Relaxed structures from a DFT study of one Ar atom in amorphous SiO2 of low density

They can include metastable forms, forms that only their symmetry keeps from distorting, and reference structures, such as a clean host or a free molecule. Many lattices were held, and may come from another functional. Learned potentials proposed many of the starting structures, and made any amorphous part.

A cell of the film with one added Ar (1 Ar, 72 O and 36 Si atoms), relaxed in r2SCAN+rVV10:
109
Lattice="12.5069 0.0057 0.1266 0.0006 11.9632 -0.1631 0.1262 -0.1593 12.4645" pbc="T T T"
O 10.331 1.17 0.105
Si 12.26 10.34 0.174
O 6.259 5.514 0.269
O 3.654 3.163 0.65
Si 6.992 1.164 0.676
Si 3.842 1.562 0.722
Si 7.506 6.393 0.802
O 0.591 11.52 0.798
O 5.408 1.217 1.103
O 3.276 5.661 1.143
Si 2.505 7.079 1.126
Si 12.128 5.758 1.193
O 0.914 6.721 1.202
O 11.246 9.569 1.176
Si 9.786 1.111 1.649
O 8.561 5.433 1.564
O 2.834 0.907 1.785
O 8.167 1.332 1.778
O 10.89 6.559 1.86
O 7.058 7.547 1.863
O 12.275 4.35 1.995
Si 1.602 11.908 2.014
O 10.153 11.675 2.224
O 2.984 8.018 2.337
O 10.538 2.313 2.394
Si 10.298 10.067 2.4
O 8.809 9.422 2.471
O 2.217 10.539 2.588
Si 9.645 5.912 2.682
Si 11.287 3.579 3.031
Si 7.933 8.191 3.075
O 0.754 0.741 3.291
Si 2.419 9.14 3.353
O 10.171 4.65 3.536
O 8.968 7.045 3.611
O 11.07 9.591 3.728
O 1.002 8.587 3.882
O 12.197 3.068 4.245
O 6.947 8.584 4.286
Si 0.341 1.657 4.543
O 3.426 9.37 4.581
Si 12.177 9.064 4.765
Ar 3.589 5.881 4.93
O 11.752 0.866 5.534
O 1.611 2.009 5.472
O 11.661 7.802 5.629
O 12.527 10.321 5.746
O 9.988 10.985 5.814
Si 6.808 8.935 5.861
O 7.43 10.42 6.068
Si 3.744 9.506 6.154
Si 11.478 11.481 6.186
O 5.269 8.987 6.339
O 3.505 11.04 6.635
O 7.686 7.893 6.771
Si 8.77 10.837 6.851
Si 1.764 2.433 7.024
O 2.747 8.6 7.03
O 1.869 4.023 7.205
Si 11.725 7.257 7.155
O 12.309 5.74 7.26
O 3.052 1.601 7.554
O 10.203 7.28 7.687
O 8.594 0.28 7.765
O 11.56 11.756 7.782
O 0.472 1.993 7.908
Si 8.832 8.093 7.925
O 0.257 8.183 7.895
O 9.151 9.685 7.937
Si 3.019 0.037 8.003
Si 1.057 5.164 8.006
O 2.115 6.373 8.217
Si 1.855 7.977 8.207
O 1.526 11.678 8.412
Si 0.16 0.603 8.678
O 4.016 11.796 9.064
Si 8.402 0.459 9.347
O 0.517 4.599 9.447
O 8.302 7.623 9.362
O 7.936 1.988 9.55
O 2.303 8.629 9.637
O 7.308 11.324 9.665
O 9.707 0.157 10.211
O 12.147 0.936 10.308
O 5.487 1.645 10.384
O 6.645 4.098 10.378
O 6.127 6.702 10.495
Si 4.549 0.342 10.63
Si 6.835 2.518 10.594
O 1.012 6.745 10.741
Si 7.46 7.618 10.718
Si 0.715 5.176 10.945
Si 1.824 8.084 11.093
Si 6.811 10.688 11.071
O 5.235 10.995 11.132
Si 10.946 0.276 11.206
O 4.317 4.836 11.221
Si 5.862 5.261 11.189
O 7.089 9.122 11.155
O 11.478 10.78 11.453
O 3.481 0.817 11.742
O 1.877 4.345 11.728
O 0.905 9.157 11.84
O 8.286 6.943 11.948
O 7.348 2.227 12.1
O 11.965 5.182 12.101
O 2.966 7.673 12.174
O 7.468 11.517 12.303
Si 3.337 4.387 12.429

A cell of the film with one added Ar (1 Ar, 72 O and 36 Si atoms), relaxed in r2SCAN+rVV10:
109
Lattice="12.5069 0.0057 0.1266 0.0006 11.9632 -0.1631 0.1262 -0.1593 12.4645" pbc="T T T"
Ar 0.522 2.272 0.038
Si 3.297 4.597 0.027
O 6.381 5.508 0.227
Si 12.234 10.338 0.223
Si 6.981 1.168 0.636
Si 3.837 1.607 0.693
Si 7.565 6.474 0.743
O 3.555 3.199 0.795
O 0.532 11.47 0.927
O 5.405 1.279 1.056
Si 2.574 7.124 1.112
O 11.085 9.629 1.119
O 3.439 5.758 1.159
Si 12.199 5.77 1.343
O 1.012 6.692 1.287
O 8.677 5.568 1.476
Si 9.754 1.097 1.632
O 2.911 0.734 1.666
O 8.133 1.284 1.766
O 7.056 7.591 1.816
O 10.991 6.626 2.004
Si 1.598 -0.018 2.212
O 12.297 4.392 2.2
O 10.488 2.384 2.251
O 2.997 8.181 2.25
O 10.159 11.727 2.316
Si 10.24 10.102 2.424
O 8.732 9.508 2.528
Si 9.661 5.994 2.695
O 2.086 10.635 2.842
Si 11.174 3.59 3.067
Si 7.874 8.234 3.067
O 0.852 1.046 3.16
Si 2.366 9.148 3.384
O 10.051 4.67 3.527
O 8.931 7.109 3.605
O 11.059 9.517 3.686
O 0.973 8.469 3.84
O 6.841 8.575 4.257
O 11.905 3.007 4.36
Si 0.34 1.733 4.513
O 3.367 9.273 4.63
Si 12.135 8.921 4.723
O 1.568 2.249 5.416
O 11.974 0.683 5.454
O 11.62 7.644 5.573
O 9.978 11.044 5.698
Si 6.754 8.956 5.83
O 12.467 10.128 5.766
O 7.426 10.427 5.981
Si 11.503 11.379 6.121
Si 3.687 9.492 6.19
O 5.236 9.046 6.368
O 3.397 11.03 6.626
O 7.634 7.904 6.724
Si 8.776 10.845 6.747
Si 1.705 2.495 7.004
Si 11.667 7.195 7.138
O 2.727 8.579 7.099
O 1.861 4.052 7.337
O 12.255 5.692 7.347
O 2.972 1.607 7.475
O 10.137 7.232 7.649
O 8.587 0.249 7.729
O 11.531 11.707 7.705
O 0.385 2 7.82
O 0.182 8.172 7.841
O 9.195 9.675 7.797
Si 8.797 8.104 7.858
Si 2.945 0.065 7.978
Si 1.005 5.167 8.121
Si 1.764 7.998 8.24
O 2.035 6.4 8.332
O 1.465 11.728 8.43
Si 12.579 0.624 8.734
O 3.981 -0.078 9.176
Si 8.399 0.353 9.318
O 8.241 7.734 9.312
O 8.078 1.913 9.584
O 0.477 4.601 9.567
O 7.216 11.29 9.588
O 2.146 8.696 9.668
O 9.646 -0.124 10.201
O 11.96 0.971 10.19
O 5.58 1.674 10.268
O 6.787 4.092 10.318
O 6.134 6.655 10.45
Si 6.939 2.508 10.55
Si 4.55 0.455 10.556
Si 7.399 7.664 10.663
O 0.834 6.823 10.787
Si 0.701 5.236 11.041
Si 6.71 10.707 11.019
Si 1.747 8.1 11.125
O 6.909 9.129 11.111
O 5.152 11.09 11.104
Si 10.893 0.183 11.152
Si 5.965 5.207 11.162
O 4.458 4.676 11.273
O 11.64 10.783 11.386
O 3.513 1.04 11.641
O 1.991 4.561 11.754
O 8.287 7.061 11.886
O 0.93 9.127 12.034
O 7.377 2.24 12.083
O 2.958 7.617 12.095
O 7.414 11.524 12.233
O 12.015 5.144 12.268
O 10.356 0.863 12.53

A cell of the film with one added Ar (1 Ar, 72 O and 36 Si atoms), relaxed in r2SCAN+rVV10:
109
Lattice="12.5069 0.0057 0.1266 0.0006 11.9632 -0.1631 0.1262 -0.1593 12.4645" pbc="T T T"
Si 3.228 4.54 -0.023
O 10.328 1.164 0.124
Si 12.276 10.329 0.204
O 6.278 5.492 0.273
O 3.7 3.152 0.632
Si 6.992 1.147 0.706
Si 3.851 1.55 0.748
Si 7.526 6.366 0.813
O 0.609 11.509 0.829
O 5.409 1.187 1.141
O 3.288 5.641 1.168
Si 12.14 5.742 1.206
O 0.927 6.704 1.226
Si 2.518 7.06 1.158
O 11.276 9.55 1.215
O 8.576 5.405 1.581
Si 9.79 1.095 1.67
O 2.822 0.948 1.822
O 8.172 1.319 1.803
O 10.901 6.54 1.875
O 7.071 7.518 1.874
O 12.283 4.327 1.996
Si 1.627 11.897 2.038
O 10.155 11.653 2.234
O 10.55 2.288 2.421
O 2.997 7.983 2.383
Si 10.303 10.047 2.419
O 8.816 9.395 2.469
O 2.296 10.532 2.566
Si 9.66 5.888 2.699
Si 11.308 3.557 3.042
Si 7.945 8.167 3.084
O 0.771 0.677 3.347
Si 2.44 9.142 3.361
O 10.195 4.63 3.555
O 8.979 7.022 3.625
O 11.044 9.575 3.767
O 0.997 8.638 3.863
O 12.242 3.049 4.239
O 6.963 8.568 4.298
Si 0.362 1.637 4.57
O 3.426 9.361 4.608
Si 12.181 9.073 4.782
O 1.627 1.983 5.507
O 11.752 0.881 5.564
O 11.713 7.793 5.647
O 12.519 10.329 5.768
O 9.982 11.008 5.825
Si 6.82 8.925 5.871
O 7.434 10.415 6.073
Si 3.756 9.501 6.176
Si 11.473 11.492 6.207
O 5.281 8.98 6.349
O 3.516 11.035 6.657
O 7.7 7.89 6.787
Si 8.768 10.84 6.861
Si 1.777 2.422 7.055
O 2.766 8.594 7.058
O 1.885 4.014 7.216
Si 11.751 7.256 7.176
O 12.324 5.735 7.292
O 3.061 1.59 7.597
O 10.224 7.291 7.688
O 8.581 0.274 7.79
O 11.553 11.761 7.803
O 0.482 1.991 7.941
Si 8.85 8.097 7.936
O 0.278 8.177 7.928
O 9.163 9.689 7.942
Si 3.021 0.022 8.031
Si 1.081 5.156 8.026
O 2.138 6.366 8.236
Si 1.877 7.97 8.237
O 1.521 11.662 8.422
Si 0.161 0.597 8.7
O 4.002 11.758 9.101
Si 8.4 0.432 9.374
O 8.331 7.633 9.379
O 0.557 4.585 9.468
O 7.919 1.954 9.586
Ar 9.81 4.596 9.628
O 2.329 8.617 9.667
O 7.317 11.287 9.691
O 9.713 0.138 10.231
O 12.151 0.919 10.333
O 5.475 1.604 10.423
O 6.616 4.062 10.389
O 6.163 6.683 10.496
Si 6.817 2.488 10.625
Si 4.544 0.296 10.667
Si 7.491 7.601 10.736
O 1.043 6.731 10.767
Si 0.739 5.163 10.965
Si 1.845 8.075 11.123
Si 6.821 10.66 11.101
Si 10.948 0.262 11.231
O 4.314 4.867 11.232
Si 5.871 5.25 11.196
O 7.114 9.097 11.197
O 5.241 10.95 11.156
O 11.48 10.77 11.494
O 3.481 0.765 11.787
O 1.889 4.324 11.756
O 0.918 9.15 11.857
O 8.315 6.914 11.961
O 7.334 2.216 12.133
O 11.981 5.175 12.113
O 2.98 7.67 12.214
O 7.471 11.504 12.326

A cell of the film (72 O and 36 Si atoms), relaxed in r2SCAN+rVV10:
108
Lattice="12.5069 0.0057 0.1266 0.0006 11.9632 -0.1631 0.1262 -0.1593 12.4645" pbc="T T T"
O 10.314 1.19 0.106
Si 12.251 10.345 0.185
O 6.25 5.511 0.262
O 3.66 3.165 0.61
Si 6.975 1.17 0.683
Si 3.829 1.565 0.718
Si 7.499 6.382 0.803
O 0.584 11.52 0.814
O 5.391 1.214 1.111
O 3.257 5.655 1.136
Si 2.489 7.074 1.131
Si 12.112 5.757 1.182
O 0.898 6.72 1.2
O 11.245 9.565 1.189
O 8.547 5.418 1.572
Si 9.77 1.117 1.65
O 2.808 0.946 1.79
O 8.152 1.343 1.783
O 10.873 6.554 1.852
O 7.049 7.535 1.864
O 12.259 4.344 1.975
Si 1.606 11.909 2.019
O 10.131 11.672 2.209
O 10.529 2.305 2.408
O 2.969 7.996 2.357
Si 10.281 10.066 2.398
O 8.795 9.414 2.462
O 2.264 10.543 2.559
Si 9.636 5.904 2.684
Si 11.287 3.575 3.026
Si 7.924 8.183 3.074
O 0.757 0.704 3.323
Si 2.418 9.149 3.345
O 10.175 4.647 3.539
O 8.96 7.038 3.611
O 11.037 9.605 3.741
O 0.98 8.638 3.857
O 12.221 3.068 4.223
O 6.943 8.579 4.289
Si 0.344 1.656 4.55
O 3.413 9.365 4.586
Si 12.162 9.092 4.764
O 11.737 0.896 5.546
O 1.61 2.004 5.486
O 11.67 7.821 5.628
O 12.51 10.346 5.747
O 9.972 11.014 5.813
Si 6.802 8.936 5.862
O 7.422 10.422 6.064
Si 3.737 9.51 6.156
Si 11.462 11.506 6.191
O 5.262 8.992 6.339
O 3.494 11.044 6.633
O 7.679 7.898 6.779
Si 8.758 10.847 6.85
Si 1.763 2.437 7.035
O 2.743 8.603 7.035
O 1.869 4.028 7.204
O 12.312 5.751 7.246
Si 11.726 7.269 7.151
O 3.048 1.603 7.57
O 10.202 7.287 7.679
O 8.571 0.285 7.771
O 11.545 11.775 7.787
O 0.471 2.003 7.923
Si 8.833 8.101 7.925
O 0.253 8.189 7.902
O 9.152 9.693 7.929
Si 3.009 0.035 8.008
Si 1.054 5.171 8
O 2.112 6.379 8.221
Si 1.852 7.983 8.214
O 1.513 11.679 8.411
Si 0.152 0.611 8.685
O 4.002 11.777 9.069
Si 8.391 0.458 9.354
O 0.502 4.611 9.437
O 8.315 7.637 9.369
O 7.915 1.984 9.56
O 2.301 8.634 9.644
O 7.309 11.314 9.676
O 9.703 0.168 10.211
O 12.143 0.939 10.318
O 5.469 1.629 10.393
O 6.615 4.09 10.373
O 6.138 6.705 10.487
Si 4.537 0.32 10.637
Si 6.811 2.513 10.599
O 1.008 6.751 10.743
Si 7.471 7.618 10.725
Si 0.704 5.182 10.936
Si 1.816 8.092 11.099
Si 6.809 10.682 11.083
O 5.23 10.975 11.133
Si 10.936 0.287 11.214
O 4.299 4.87 11.207
Si 5.852 5.268 11.181
O 7.101 9.118 11.176
O 11.459 10.792 11.475
O 1.864 4.343 11.713
O 3.468 0.788 11.751
O 0.892 9.167 11.837
O 8.29 6.93 11.952
O 7.323 2.235 12.108
O 11.951 5.188 12.089
O 2.952 7.684 12.188
O 7.456 11.524 12.31
Si 3.325 4.394 12.41

A cell of the film (72 O and 36 Si atoms), relaxed in r2SCAN+rVV10:
108
Lattice="12.318 -0.1508 -0.2036 -0.1481 12.188 0.2682 -0.2065 0.2695 12.4608" pbc="T T T"
O 3.632 2.751 0.295
O 5.881 11.703 0.322
Si 11.787 1.926 0.435
O 5.236 9.147 0.436
O 9.29 11.202 0.506
Si 12.049 7.128 0.585
O 1.073 2.351 0.731
O 6.135 2.013 0.823
O 10.884 3.18 0.845
O 3.431 11.029 0.825
Si 5.068 3.235 0.864
Si 10.449 4.707 1.017
O 11.816 5.586 1.024
Si 4.274 7.988 1.044
Si 10.82 11.346 1.051
O 11.312 0.655 1.341
O 5.168 6.962 1.877
O 0.006 8.111 2.119
O 3.229 8.734 2.053
Si 2.852 10.317 2.155
O 11.057 10.252 2.212
O 1.255 10.464 2.166
O 4.94 3.707 2.387
O 9.613 4.843 2.384
Si 0.072 9.557 2.79
O 7.559 6.515 2.851
Si 6.017 6.874 3.24
Si 8.42 5.23 3.375
O 7.372 3.988 3.54
O 3.421 10.99 3.506
Si 5.752 4.07 3.733
O 5.432 5.623 4.112
O 5.923 8.245 4.101
O 0.351 9.252 4.343
O 3.528 1.008 4.665
O 9.087 5.646 4.791
O 5.265 3.063 4.873
Si 3.091 11.61 4.965
O 1.547 11.301 5.415
Si 4.289 2.051 5.643
O 9.958 8.076 5.593
Si 6.343 8.497 5.658
Si 0.965 9.804 5.731
Si 8.967 6.802 5.895
O 7.068 9.932 5.864
O 7.423 7.33 6.009
O 4.031 10.852 6.058
O 2.254 8.959 6.3
O 3.186 2.93 6.45
O 9.587 10.553 6.453
O 7.681 0.138 6.621
O 5.195 1.143 6.615
O 4.973 8.462 6.554
O 12.039 9.59 6.558
Si 10.472 9.2 6.674
Si 3.721 9.465 6.856
Si 8.038 10.774 6.861
O 9.436 6.191 7.333
Si 6.427 0.669 7.517
Si 2.902 3.034 8.035
O 10.181 8.55 8.142
O 7.917 10.221 8.385
O 1.889 1.855 8.462
O 6.811 1.926 8.479
O 2.26 4.451 8.524
O 3.626 9.705 8.45
Si 9.385 7.201 8.604
O 4.328 2.818 8.755
O 5.819 11.619 8.761
O 7.795 7.407 8.871
Si 5.751 2.647 9.476
Si 6.776 10.52 9.494
O 2.179 11.609 9.541
Si 1.605 0.804 9.646
O 0.022 0.454 9.666
Si 3.067 10.306 9.84
O 6.127 9.099 9.916
O 6.314 4.08 9.981
Si 2.377 5.025 10.045
O 10.011 6.681 9.999
O 1.878 6.551 10.2
Si 6.955 7.744 10.208
O 3.924 5.003 10.423
O 9.633 12.266 10.479
O 5.904 6.618 10.618
O 2.201 9.153 10.575
Si 11.306 0.357 10.674
O 5.448 1.716 10.766
Si 5.439 5.12 10.883
O 4.222 10.828 10.854
O 7.404 11.062 10.87
O 2.062 1.44 11.082
O 1.614 4.041 11.089
O 11.306 1.844 11.333
Si 2.037 7.726 11.307
O 8.057 7.813 11.407
Si 9.447 6.987 11.503
Si 8.457 12.044 11.579
O 7.846 1.236 11.715
Si 2.001 2.769 12.035
Si 6.271 1.269 12.085
O 11.525 11.479 12.142
O 0.724 7.731 12.215
O 9.311 5.557 12.269
O 3.303 7.474 12.306
O 10.484 7.915 12.323
O 5.49 4.717 12.445
Si 4.55 10.893 12.43

A cell of the film with one added Ar (1 Ar, 72 O and 36 Si atoms), relaxed in r2SCAN+rVV10:
109
Lattice="12.318 -0.1508 -0.2036 -0.1481 12.188 0.2682 -0.2065 0.2695 12.4608" pbc="T T T"
O 3.634 2.746 0.289
O 5.884 11.699 0.319
Si 11.791 1.925 0.434
O 5.238 9.144 0.436
O 9.294 11.202 0.503
Si 12.053 7.123 0.59
O 1.076 2.351 0.729
O 6.136 2.009 0.821
O 10.887 3.177 0.849
O 3.435 11.027 0.827
Si 5.069 3.23 0.861
Si 10.453 4.704 1.023
O 11.821 5.582 1.032
Si 4.277 7.984 1.044
Si 10.824 11.345 1.046
O 11.317 0.653 1.339
O 5.17 6.958 1.879
O 0.01 8.108 2.122
O 3.231 8.729 2.052
O 11.059 10.25 2.206
Si 2.854 10.313 2.156
O 1.257 10.462 2.162
O 4.939 3.702 2.385
O 9.617 4.841 2.39
Si 0.074 9.557 2.788
O 7.56 6.511 2.855
Si 6.017 6.869 3.242
Si 8.421 5.225 3.377
O 7.372 3.983 3.533
O 3.421 10.984 3.508
Si 5.753 4.063 3.73
O 5.431 5.615 4.111
O 5.921 8.237 4.106
O 0.35 9.258 4.342
O 3.529 1.002 4.666
O 9.083 5.636 4.797
O 5.27 3.053 4.869
Si 3.092 11.604 4.968
Ar 0.299 6.05 5.183
O 1.55 11.296 5.423
Si 4.291 2.045 5.641
O 9.956 8.069 5.596
Si 6.344 8.489 5.662
Si 0.967 9.798 5.733
Si 8.967 6.794 5.899
O 7.071 9.923 5.867
O 7.422 7.321 6.014
O 4.034 10.846 6.059
O 2.256 8.951 6.298
O 3.191 2.929 6.448
O 9.591 10.546 6.454
O 7.682 0.131 6.619
O 5.195 1.136 6.617
O 4.974 8.455 6.558
O 12.042 9.579 6.561
Si 10.474 9.191 6.676
Si 3.722 9.458 6.857
Si 8.041 10.768 6.861
O 9.437 6.184 7.337
Si 6.429 0.663 7.516
Si 2.906 3.031 8.033
O 10.184 8.543 8.145
O 7.922 10.217 8.386
O 1.893 1.851 8.459
O 6.814 1.922 8.477
O 2.264 4.448 8.52
O 3.624 9.7 8.451
Si 9.389 7.194 8.606
O 4.331 2.816 8.754
O 5.822 11.614 8.762
O 7.799 7.403 8.874
Si 5.754 2.643 9.474
Si 6.781 10.516 9.494
O 2.178 11.604 9.54
Si 1.605 0.801 9.642
O 0.02 0.454 9.658
Si 3.065 10.302 9.84
O 6.132 9.095 9.918
O 6.317 4.077 9.979
Si 2.38 5.022 10.041
O 10.014 6.674 10.002
O 1.879 6.547 10.199
Si 6.96 7.74 10.211
O 3.927 5.002 10.418
O 9.634 12.269 10.476
O 5.909 6.614 10.62
O 2.199 9.149 10.576
Si 11.307 0.359 10.67
O 5.451 1.713 10.764
Si 5.441 5.116 10.881
O 4.221 10.823 10.854
O 7.408 11.06 10.87
O 2.06 1.436 11.078
O 1.618 4.037 11.083
O 11.309 1.845 11.331
Si 2.04 7.722 11.307
O 8.062 7.808 11.409
Si 9.452 6.982 11.506
Si 8.46 12.044 11.577
O 7.848 1.234 11.714
Si 2.003 2.766 12.031
Si 6.273 1.265 12.083
O 11.528 11.479 12.136
O 0.729 7.722 12.22
O 9.316 5.553 12.274
O 3.308 7.471 12.304
O 10.49 7.91 12.325
O 5.491 4.711 12.443
Si 4.552 10.889 12.429

A cell of the film with one added Ar (1 Ar, 72 O and 36 Si atoms), relaxed in r2SCAN+rVV10:
109
Lattice="12.318 -0.1508 -0.2036 -0.1481 12.188 0.2682 -0.2065 0.2695 12.4608" pbc="T T T"
O 3.631 2.757 0.289
O 5.877 11.708 0.323
Si 11.789 1.928 0.439
O 5.236 9.151 0.44
O 9.292 11.205 0.514
Si 12.051 7.128 0.583
O 1.074 2.355 0.731
O 6.134 2.022 0.816
O 3.428 11.03 0.823
Si 5.066 3.241 0.861
O 10.885 3.181 0.851
Si 10.45 4.709 1.018
O 11.818 5.587 1.026
Si 4.275 7.99 1.044
Si 10.822 11.349 1.057
O 11.316 0.658 1.347
O 5.167 6.965 1.881
O 0.007 8.115 2.114
O 3.226 8.734 2.05
Si 2.852 10.317 2.155
O 11.058 10.255 2.218
O 1.255 10.468 2.172
O 4.936 3.707 2.386
O 9.613 4.848 2.383
Si 0.073 9.558 2.792
O 7.558 6.517 2.855
Ar 7.519 0.053 3.159
Si 6.015 6.875 3.244
Si 8.419 5.23 3.373
O 7.371 3.987 3.53
O 3.429 10.987 3.504
Si 5.752 4.067 3.73
O 5.432 5.62 4.112
O 5.92 8.244 4.108
O 0.352 9.244 4.343
O 3.531 1.003 4.664
O 9.084 5.64 4.792
O 5.271 3.055 4.87
Si 3.095 11.605 4.964
O 1.55 11.295 5.411
Si 4.293 2.046 5.641
O 9.953 8.072 5.591
Si 6.339 8.489 5.666
Si 0.965 9.8 5.73
Si 8.964 6.796 5.895
O 7.063 9.921 5.886
O 7.419 7.32 6.011
O 4.033 10.845 6.057
O 2.251 8.955 6.304
O 3.19 2.928 6.447
O 9.586 10.549 6.449
O 7.684 0.136 6.624
O 5.195 1.136 6.616
O 4.966 8.451 6.559
O 12.037 9.589 6.555
Si 10.471 9.196 6.67
Si 3.72 9.46 6.858
Si 8.04 10.772 6.869
O 9.436 6.187 7.333
Si 6.43 0.668 7.518
Si 2.904 3.034 8.032
O 10.183 8.547 8.139
O 7.93 10.229 8.397
O 1.89 1.856 8.46
O 6.813 1.93 8.475
O 2.262 4.451 8.52
O 3.625 9.707 8.451
Si 9.386 7.199 8.601
O 4.329 2.82 8.754
O 5.825 11.621 8.767
O 7.797 7.409 8.869
Si 5.752 2.648 9.473
Si 6.783 10.524 9.501
O 2.178 11.61 9.541
Si 1.604 0.806 9.645
O 0.02 0.456 9.668
Si 3.065 10.308 9.84
O 6.131 9.101 9.917
O 6.315 4.081 9.982
Si 2.379 5.025 10.04
O 10.012 6.677 9.996
O 1.881 6.552 10.196
Si 6.957 7.745 10.206
O 3.924 5.002 10.42
O 9.633 12.266 10.485
O 5.904 6.62 10.612
O 2.199 9.155 10.575
Si 11.306 0.359 10.679
O 5.451 1.715 10.761
Si 5.438 5.122 10.881
O 4.221 10.827 10.854
O 7.405 11.062 10.881
O 2.061 1.442 11.08
O 1.612 4.043 11.083
O 11.305 1.846 11.338
Si 2.04 7.726 11.305
O 8.058 7.809 11.405
Si 9.449 6.984 11.5
Si 8.458 12.045 11.586
O 7.847 1.237 11.72
Si 2 2.773 12.032
Si 6.27 1.272 12.083
O 11.527 11.481 12.147
O 0.728 7.726 12.215
O 9.315 5.555 12.267
O 3.308 7.477 12.303
O 10.487 7.914 12.318
O 5.487 4.725 12.445
Si 4.548 10.895 12.43

A cell of the film with one added Ar (1 Ar, 72 O and 36 Si atoms), relaxed in r2SCAN+rVV10:
109
Lattice="12.318 -0.1508 -0.2036 -0.1481 12.188 0.2682 -0.2065 0.2695 12.4608" pbc="T T T"
O 3.636 2.743 0.284
O 5.883 11.701 0.315
Si 11.79 1.923 0.427
O 5.239 9.145 0.428
O 9.292 11.197 0.503
Si 12.053 7.125 0.575
O 1.075 2.347 0.721
O 6.14 2.011 0.814
O 10.888 3.178 0.837
O 3.432 11.026 0.815
Si 5.07 3.23 0.854
Si 10.452 4.704 1.006
O 11.819 5.583 1.016
Si 4.277 7.984 1.033
Si 10.822 11.344 1.047
O 11.313 0.654 1.336
O 5.169 6.959 1.869
O 3.229 8.729 2.039
O 0.002 8.11 2.109
Si 2.853 10.312 2.145
O 11.06 10.252 2.21
O 1.257 10.461 2.158
O 4.941 3.703 2.377
O 9.612 4.842 2.37
O 7.559 6.514 2.843
Si 0.074 9.554 2.783
Si 6.017 6.871 3.232
Si 8.422 5.228 3.362
O 7.373 3.987 3.526
O 3.425 10.983 3.496
Si 5.753 4.066 3.723
O 5.432 5.619 4.103
O 5.922 8.242 4.094
O 0.356 9.244 4.334
O 3.531 1.002 4.654
O 9.091 5.644 4.777
O 5.269 3.056 4.862
Si 3.095 11.604 4.955
O 1.551 11.295 5.406
Si 4.291 2.045 5.633
O 9.959 8.075 5.581
Si 6.346 8.493 5.65
Si 0.969 9.798 5.722
Si 8.97 6.8 5.881
O 7.073 9.927 5.859
O 7.425 7.325 5.997
O 4.035 10.847 6.048
O 2.257 8.954 6.292
O 3.189 2.925 6.44
O 9.592 10.552 6.444
O 4.976 8.457 6.547
O 12.042 9.585 6.548
O 7.685 0.135 6.613
O 5.195 1.135 6.607
Si 10.475 9.197 6.664
Si 3.725 9.46 6.848
Si 8.043 10.771 6.854
O 9.44 6.187 7.318
Si 6.428 0.663 7.508
Si 2.901 3.028 8.026
O 10.184 8.545 8.13
Ar 10.221 2.927 8.244
O 3.629 9.702 8.441
O 7.925 10.221 8.379
O 1.885 1.851 8.451
O 6.81 1.923 8.468
O 2.261 4.446 8.514
Si 9.389 7.195 8.589
O 4.325 2.81 8.75
O 5.823 11.614 8.753
O 7.798 7.401 8.858
Si 5.751 2.641 9.466
Si 6.781 10.516 9.487
O 2.181 11.605 9.53
Si 1.604 0.799 9.635
O 0.023 0.444 9.658
Si 3.069 10.303 9.83
O 6.132 9.093 9.904
O 6.315 4.076 9.968
Si 2.38 5.021 10.034
O 10.015 6.671 9.983
O 1.877 6.546 10.191
Si 6.961 7.739 10.196
O 3.927 5.003 10.408
O 9.635 12.254 10.474
O 5.912 6.612 10.609
O 2.203 9.148 10.564
Si 11.307 0.351 10.668
O 5.452 1.712 10.757
O 4.224 10.823 10.845
Si 5.441 5.116 10.872
O 7.405 11.056 10.866
O 2.062 1.435 11.07
O 1.619 4.036 11.078
O 11.307 1.839 11.326
Si 2.042 7.722 11.297
O 8.065 7.809 11.392
Si 9.454 6.981 11.487
Si 8.46 12.037 11.574
O 7.851 1.231 11.707
Si 2.004 2.764 12.024
Si 6.275 1.265 12.077
O 11.528 11.476 12.139
O 0.735 7.726 12.213
O 9.317 5.553 12.255
O 3.312 7.471 12.291
O 10.493 7.91 12.304
O 5.49 4.711 12.433
Si 4.552 10.89 12.421
